Relaxed structures: Co(0001) on LiGaO2(100) (β-NaFeO2 structure)

The metal film is strained to fit the substrate, and the learned potential PET-MAD placed it. DFT then relaxed the substrate's upper half and the film's two nearest planes, with the rest of the film rigid.

The interface (48 Co, 16 Ga, 16 Li and 32 O atoms), relaxed in r2SCAN+rVV10:
112
Lattice="0 4.9863 0 -12.6627 0 0 0 0 27.8047" pbc="T T F"
O -8.732 0.642 5.5
O -2.401 0.642 5.5
Li -11.949 2.515 5.519
Li -8.672 2.503 5.521
Li -5.618 2.515 5.519
Li -2.34 2.503 5.521
O -11.889 0.669 5.578
O -5.557 0.669 5.578
Ga -10.302 0.051 6.17
Ga -3.971 0.051 6.17
O -7.142 3.185 6.207
O -0.811 3.185 6.207
O -10.323 3.185 6.326
O -3.992 3.185 6.326
Ga -7.151 4.982 6.258
Ga -0.82 4.982 6.258
Li -7.119 2.545 7.984
Li -0.788 2.545 7.984
O -7.202 0.578 8.069
O -0.87 0.578 8.069
O -10.231 0.679 8.064
O -3.9 0.679 8.064
Ga -10.301 2.577 8.057
Ga -3.97 2.577 8.057
O -8.775 3.165 8.901
O -2.443 3.165 8.901
Ga -8.699 0.029 8.968
Ga -2.368 0.029 8.968
Li -11.876 0.05 8.96
Li -5.544 0.05 8.96
O -11.798 3.073 9.004
O -5.466 3.073 9.004
O -8.722 0.585 10.717
O -2.388 0.603 10.712
O -11.985 0.679 10.809
O -5.654 0.683 10.816
Ga -11.918 2.532 10.759
Ga -5.578 2.535 10.763
Li -8.774 2.553 10.797
Li -2.442 2.57 10.792
Li -10.339 0.041 11.647
Ga -7.195 0.039 11.609
Ga -0.867 0.058 11.613
O -7.097 3.173 11.598
O -0.769 3.192 11.594
Li -3.999 0.082 11.65
O -10.458 3.075 11.764
O -4.122 3.12 11.755
O -0.888 0.655 13.349
O -7.244 0.586 13.36
O -10.264 0.646 13.49
O -3.921 0.747 13.479
Ga -10.396 2.492 13.52
Li -7.133 2.533 13.499
Ga -4.027 2.598 13.529
Li -0.825 2.608 13.489
Li -5.59 0.029 14.107
Li -11.929 4.979 14.114
O -8.81 3.125 14.237
O -2.471 3.31 14.237
Ga -8.713 0.06 14.402
Ga -2.372 0.216 14.41
O -11.809 3.099 14.61
O -5.477 3.103 14.622
Co -0.192 2.404 16.335
Co -8.735 2.505 16.268
Co -4.572 2.458 16.404
Co -2.401 3.611 16.391
Co -10.877 3.707 16.412
Co -6.559 3.756 16.398
Co -4.468 0.025 16.597
Co -10.799 1.14 16.565
Co -6.694 1.205 16.561
Co -2.393 1.21 16.594
Co -0.384 4.968 16.587
Co -8.717 0 16.696
Co -12.275 1.234 18.444
Co -10.125 2.483 18.387
Co -5.918 2.474 18.416
Co -1.686 2.493 18.432
Co -12.253 3.684 18.409
Co -8.022 3.651 18.44
Co -3.804 3.677 18.415
Co -3.837 1.241 18.485
Co -8.047 1.251 18.506
Co -10.192 4.936 18.513
Co -5.952 4.944 18.456
Co -1.735 4.93 18.488
Co -10.844 1.214 20.504
Co -6.623 1.214 20.504
Co -2.402 1.214 20.504
Co -8.734 2.46 20.504
Co -4.513 2.46 20.504
Co -0.292 2.46 20.504
Co -10.844 3.707 20.504
Co -6.623 3.707 20.504
Co -2.402 3.707 20.504
Co -8.734 4.953 20.504
Co -4.513 4.953 20.504
Co -0.292 4.953 20.504
Co -12.251 1.214 22.507
Co -8.03 1.214 22.507
Co -3.809 1.214 22.507
Co -10.14 2.46 22.507
Co -5.92 2.46 22.507
Co -1.699 2.46 22.507
Co -12.251 3.707 22.507
Co -8.03 3.707 22.507
Co -3.809 3.707 22.507
Co -10.14 4.953 22.507
Co -5.92 4.953 22.507
Co -1.699 4.953 22.507

The substrate's slab alone (16 Ga, 16 Li and 32 O atoms), relaxed in r2SCAN+rVV10:
64
Lattice="0 4.9863 0 -12.6627 0 0 0 0 27.8047" pbc="T T F"
O -8.732 0.642 5.5
O -2.401 0.642 5.5
Li -11.949 2.515 5.519
Li -8.672 2.503 5.521
Li -5.618 2.515 5.519
Li -2.34 2.503 5.521
O -11.889 0.669 5.578
O -5.557 0.669 5.578
Ga -10.302 0.051 6.17
Ga -3.971 0.051 6.17
O -7.142 3.185 6.207
O -0.811 3.185 6.207
O -10.323 3.185 6.326
O -3.992 3.185 6.326
Ga -7.151 4.982 6.258
Ga -0.82 4.982 6.258
Li -7.119 2.545 7.984
Li -0.788 2.545 7.984
O -7.202 0.578 8.069
O -0.87 0.578 8.069
O -10.231 0.679 8.064
O -3.9 0.679 8.064
Ga -10.301 2.577 8.057
Ga -3.97 2.577 8.057
O -8.775 3.165 8.901
O -2.443 3.165 8.901
Ga -8.699 0.029 8.968
Ga -2.368 0.029 8.968
Li -11.876 0.05 8.96
Li -5.544 0.05 8.96
O -11.798 3.073 9.004
O -5.466 3.073 9.004
O -8.693 0.573 10.733
O -2.362 0.573 10.733
O -11.948 0.689 10.805
O -5.616 0.689 10.805
Li -8.748 2.549 10.79
Li -2.416 2.549 10.79
Ga -11.867 2.551 10.773
Ga -5.535 2.551 10.773
O -7.088 3.177 11.55
O -0.756 3.177 11.55
Li -10.354 0.042 11.617
Ga -7.133 0.032 11.582
Li -4.023 0.042 11.617
Ga -0.802 0.032 11.582
O -10.376 3.065 11.725
O -4.044 3.065 11.725
O -7.254 0.595 13.366
O -0.922 0.595 13.366
O -10.329 0.683 13.566
O -3.998 0.683 13.566
Li -7.145 2.536 13.55
Li -0.814 2.536 13.55
Ga -10.49 2.56 13.556
Ga -4.158 2.56 13.556
Ga -8.788 4.877 13.963
Ga -2.456 4.877 13.963
O -8.848 3.138 14.248
O -2.517 3.138 14.248
O -11.953 3.127 14.342
O -5.622 3.127 14.342
Li -11.978 4.934 14.289
Li -5.646 4.934 14.289

The strained film alone (48 Co atoms), relaxed in r2SCAN+rVV10:
48
Lattice="0 4.9863 0 -12.6627 0 0 0 0 27.8047" pbc="T T F"
Co -9.024 0.22 16.531
Co -4.803 0.22 16.531
Co -0.582 0.22 16.531
Co -11.134 1.466 16.531
Co -6.913 1.466 16.531
Co -2.692 1.466 16.531
Co -9.024 2.713 16.531
Co -4.803 2.713 16.531
Co -0.582 2.713 16.531
Co -11.134 3.959 16.531
Co -6.913 3.959 16.531
Co -2.692 3.959 16.531
Co -10.449 0.219 18.456
Co -6.228 0.219 18.456
Co -2.007 0.219 18.456
Co -12.559 1.466 18.456
Co -8.338 1.466 18.456
Co -4.117 1.466 18.456
Co -10.449 2.712 18.456
Co -6.228 2.712 18.456
Co -2.007 2.712 18.456
Co -12.559 3.959 18.456
Co -8.338 3.959 18.456
Co -4.117 3.959 18.456
Co -9.027 0.217 20.503
Co -4.806 0.217 20.503
Co -0.585 0.217 20.503
Co -11.137 1.464 20.503
Co -6.916 1.464 20.503
Co -2.695 1.464 20.503
Co -9.027 2.711 20.503
Co -4.806 2.711 20.503
Co -0.585 2.711 20.503
Co -11.137 3.957 20.503
Co -6.916 3.957 20.503
Co -2.695 3.957 20.503
Co -10.434 0.218 22.506
Co -6.213 0.218 22.506
Co -1.992 0.218 22.506
Co -12.544 1.464 22.506
Co -8.323 1.464 22.506
Co -4.102 1.464 22.506
Co -10.434 2.711 22.506
Co -6.213 2.711 22.506
Co -1.992 2.711 22.506
Co -12.544 3.957 22.506
Co -8.323 3.957 22.506
Co -4.102 3.957 22.506
